Relaxed structures: R3m GeTe(11-20) on R-3m CdCl2(0001)

4 cells of GeTe(11-20) on 8 of CdCl2(0001), with [1-102] along [1-210]; the film is strained by +3.2% and −4.5% in the plane and −0.8% along its normal. The learned potential PET-MAD placed the film on the substrate, for up to three pairs of terminations. DFT then relaxed up to 6 Å on each side of the interface, with the rest of the substrate held and the rest of the film rigid, and the same atoms of each slab alone.

The interface (32 Cd, 64 Cl, 44 Ge and 44 Te atoms), relaxed in r2SCAN+rVV10:
184
Lattice="-7.6803 0 0 3.8401 -13.3026 0 0 0 57.6" pbc="T T F"
Cl -1.923 -12.196 6.59
Cl 1.917 -12.196 6.59
Cl -3.843 -8.87 6.59
Cl -0.003 -8.87 6.59
Cl -5.763 -5.545 6.59
Cl -1.923 -5.545 6.59
Cl -3.843 -2.219 6.59
Cl -0.003 -2.219 6.59
Cd -1.922 -9.978 8.034
Cd 1.918 -9.978 8.034
Cd -3.842 -6.652 8.034
Cd -0.002 -6.652 8.034
Cd -5.762 -3.326 8.034
Cd -1.922 -3.326 8.034
Cd -3.842 -0.001 8.034
Cd -0.002 -0.001 8.034
Cl -3.843 -11.086 9.469
Cl -0.003 -11.086 9.469
Cl -1.923 -7.76 9.469
Cl 1.918 -7.76 9.469
Cl -3.843 -4.435 9.469
Cl -0.002 -4.435 9.469
Cl -5.763 -1.109 9.469
Cl -1.923 -1.109 9.469
Cl -1.92 -9.977 12.431
Cl 1.92 -9.977 12.431
Cl -3.84 -6.651 12.431
Cl 0 -6.651 12.431
Cl -5.76 -3.326 12.431
Cl -1.92 -3.326 12.431
Cl -3.84 0 12.431
Cl 0 0 12.431
Cd -3.84 -11.085 13.87
Cd 0 -11.085 13.87
Cd -1.92 -7.76 13.87
Cd 1.92 -7.76 13.87
Cd -3.84 -4.434 13.87
Cd 0 -4.434 13.87
Cd -5.76 -1.109 13.87
Cd -1.92 -1.109 13.87
Cl -1.92 -12.194 15.31
Cl 1.92 -12.194 15.31
Cl -3.84 -8.868 15.31
Cl 0 -8.868 15.31
Cl -5.76 -5.543 15.31
Cl -1.92 -5.543 15.31
Cl -3.84 -2.217 15.31
Cl 0 -2.217 15.31
Cl -3.84 -11.085 18.223
Cl 0 -11.085 18.223
Cl -1.92 -7.76 18.223
Cl 1.92 -7.76 18.223
Cl -3.84 -4.434 18.223
Cl 0 -4.434 18.223
Cl -5.76 -1.109 18.223
Cl -1.92 -1.109 18.223
Cd -1.92 -12.194 19.662
Cd 1.92 -12.194 19.662
Cd -3.84 -8.868 19.662
Cd 0 -8.868 19.662
Cd -5.76 -5.543 19.662
Cd -1.92 -5.543 19.662
Cd -3.84 -2.217 19.662
Cd 0 -2.217 19.662
Cl -1.92 -9.977 21.102
Cl 1.92 -9.977 21.102
Cl -3.84 -6.651 21.102
Cl 0 -6.651 21.102
Cl -5.76 -3.326 21.102
Cl -1.92 -3.326 21.102
Cl -3.84 0 21.102
Cl 0 0 21.102
Cl -1.912 -12.176 24.036
Cl 1.892 -12.194 24.034
Cl -3.845 -8.885 24.045
Cl -1.902 -5.561 24.018
Cl -5.772 -5.55 24.049
Cl -3.865 -2.215 24.024
Cl 0.018 -2.215 24
Cl -0.003 -8.864 24.068
Cd -3.835 -6.66 25.44
Cd -1.917 -3.336 25.397
Cd -0.01 -0.007 25.424
Cd -0.012 -13.301 25.478
Cd -1.929 -9.976 25.5
Cd 1.91 -9.982 25.48
Cd 0.005 -6.642 25.512
Cd -5.759 -3.316 25.478
Cl -3.861 -11.124 26.892
Cl -0.009 -11.079 26.935
Cl 1.938 -7.763 26.924
Cl -1.923 -7.744 26.911
Cl -3.823 -4.455 26.874
Cl -0.002 -4.388 26.895
Cl -1.927 -1.156 26.86
Cl -5.782 -1.077 26.9
Te 1.667 -12.867 30.179
Te -3.129 -9.569 30.184
Te -0.255 -6.293 30.179
Te -5.064 -2.943 30.179
Ge -1.071 -11.207 30.437
Ge -2.98 -4.553 30.416
Ge -0.121 -1.21 30.386
Ge 1.831 -7.896 30.465
Ge 2.824 -11.349 32.106
Ge -1.953 -8.011 32.079
Ge 0.916 -4.697 32.063
Ge -3.91 -1.384 32.093
Te -2.275 -12.97 32.219
Te -4.158 -6.293 32.237
Te -1.289 -2.97 32.202
Te 0.617 -9.641 32.253
Te 1.607 -12.924 34.33
Te -3.194 -9.595 34.333
Te -0.311 -6.267 34.328
Te -5.112 -2.946 34.326
Ge -1.234 -11.419 34.436
Ge 1.656 -8.089 34.45
Ge -0.264 -1.442 34.436
Ge -3.134 -4.764 34.45
Te -2.321 -12.993 36.439
Ge 2.659 -11.467 36.438
Te 0.559 -9.667 36.439
Ge -2.141 -8.142 36.438
Te -4.241 -6.341 36.439
Ge 0.739 -4.816 36.438
Te -1.361 -3.016 36.439
Ge -4.061 -1.49 36.438
Te 1.519 -12.993 38.511
Ge -1.181 -11.467 38.51
Te -3.281 -9.667 38.511
Ge 1.699 -8.142 38.51
Te -0.401 -6.341 38.511
Ge -3.101 -4.816 38.51
Te -5.201 -3.016 38.511
Ge -0.221 -1.49 38.51
Te -2.321 -12.993 40.583
Ge 2.659 -11.467 40.583
Te 0.559 -9.667 40.583
Ge -2.141 -8.142 40.583
Te -4.241 -6.341 40.583
Ge 0.739 -4.816 40.583
Te -1.361 -3.016 40.583
Ge -4.061 -1.49 40.583
Te 1.519 -12.993 42.656
Ge -1.181 -11.467 42.655
Te -3.281 -9.667 42.656
Ge 1.699 -8.142 42.655
Te -0.401 -6.341 42.656
Ge -3.101 -4.816 42.655
Te -5.201 -3.016 42.656
Ge -0.221 -1.49 42.655
Te -2.321 -12.993 44.728
Ge 2.659 -11.467 44.727
Te 0.559 -9.667 44.728
Ge -2.141 -8.142 44.727
Te -4.241 -6.341 44.728
Ge 0.739 -4.816 44.727
Te -1.361 -3.016 44.728
Ge -4.061 -1.49 44.727
Ge -1.217 -11.41 46.705
Ge 1.663 -8.084 46.705
Ge -3.138 -4.758 46.705
Ge -0.257 -1.433 46.705
Te 1.578 -12.935 46.822
Te -3.222 -9.609 46.822
Te -0.342 -6.284 46.822
Te -5.142 -2.958 46.822
Te -2.266 -12.959 48.896
Te 0.614 -9.633 48.896
Te -4.186 -6.308 48.896
Te -1.306 -2.982 48.896
Ge 2.81 -11.369 49.129
Ge -1.99 -8.043 49.129
Ge 0.89 -4.718 49.129
Ge -3.91 -1.392 49.129
Ge -1.07 -11.223 50.685
Ge 1.81 -7.897 50.685
Ge -2.99 -4.571 50.685
Ge -0.11 -1.246 50.685
Te 1.605 -12.941 51.022
Te -3.195 -9.615 51.022
Te -0.315 -6.289 51.022
Te -5.115 -2.964 51.022

The strained slab of R3m GeTe(11-20) alone (44 Ge and 44 Te atoms), relaxed in r2SCAN+rVV10:
88
Lattice="-7.6803 0 0 3.8401 -13.3026 0 0 0 34.56" pbc="T T F"
Te 1.691 -12.923 6.856
Te -3.108 -9.592 6.855
Te -0.228 -6.269 6.852
Te -5.029 -2.946 6.853
Ge -1.026 -11.198 7.146
Ge 1.854 -7.874 7.145
Ge -2.946 -4.55 7.142
Ge -0.066 -1.224 7.146
Ge 2.857 -11.352 8.765
Ge -1.94 -8.022 8.763
Ge 0.938 -4.699 8.762
Ge -3.862 -1.375 8.762
Te -2.221 -12.951 8.94
Te 0.658 -9.623 8.941
Te -4.141 -6.298 8.939
Te -1.262 -2.974 8.94
Te 1.639 -12.908 11.03
Te -3.161 -9.58 11.029
Te -0.282 -6.254 11.03
Te -5.082 -2.93 11.03
Ge -1.192 -11.399 11.148
Ge 1.688 -8.072 11.149
Ge -3.112 -4.748 11.149
Ge -0.232 -1.423 11.148
Te -2.285 -12.975 13.141
Ge 2.695 -11.45 13.14
Te 0.595 -9.649 13.141
Ge -2.105 -8.124 13.14
Te -4.205 -6.324 13.141
Ge 0.775 -4.798 13.14
Te -1.325 -2.998 13.141
Ge -4.025 -1.473 13.14
Te 1.555 -12.975 15.214
Ge -1.145 -11.45 15.213
Te -3.245 -9.649 15.214
Ge 1.735 -8.124 15.213
Te -0.365 -6.324 15.214
Ge -3.065 -4.798 15.213
Te -5.165 -2.998 15.214
Ge -0.185 -1.473 15.213
Te -2.285 -12.975 17.286
Ge 2.695 -11.45 17.285
Te 0.595 -9.649 17.286
Ge -2.105 -8.124 17.285
Te -4.205 -6.324 17.286
Ge 0.775 -4.798 17.285
Te -1.325 -2.998 17.286
Ge -4.025 -1.473 17.285
Te 1.555 -12.975 19.358
Ge -1.145 -11.45 19.357
Te -3.245 -9.649 19.358
Ge 1.735 -8.124 19.357
Te -0.365 -6.324 19.358
Ge -3.065 -4.798 19.357
Te -5.165 -2.998 19.358
Ge -0.185 -1.473 19.357
Te -2.285 -12.975 21.431
Ge 2.695 -11.45 21.43
Te 0.595 -9.649 21.431
Ge -2.105 -8.124 21.43
Te -4.205 -6.324 21.431
Ge 0.775 -4.798 21.43
Te -1.325 -2.998 21.431
Ge -4.025 -1.473 21.43
Ge -1.181 -11.392 23.407
Ge 1.699 -8.066 23.407
Ge -3.102 -4.741 23.407
Ge -0.221 -1.415 23.407
Te 1.614 -12.917 23.525
Te -3.186 -9.592 23.525
Te -0.306 -6.266 23.525
Te -5.106 -2.94 23.525
Te -2.23 -12.941 25.599
Te 0.65 -9.616 25.599
Te -4.151 -6.29 25.599
Te -1.27 -2.965 25.599
Ge 2.846 -11.351 25.831
Ge -1.954 -8.025 25.831
Ge 0.926 -4.7 25.831
Ge -3.874 -1.374 25.831
Ge -1.034 -11.205 27.388
Ge 1.846 -7.879 27.388
Ge -2.954 -4.553 27.388
Ge -0.074 -1.228 27.388
Te 1.641 -12.923 27.724
Te -3.159 -9.597 27.724
Te -0.279 -6.272 27.724
Te -5.079 -2.946 27.724
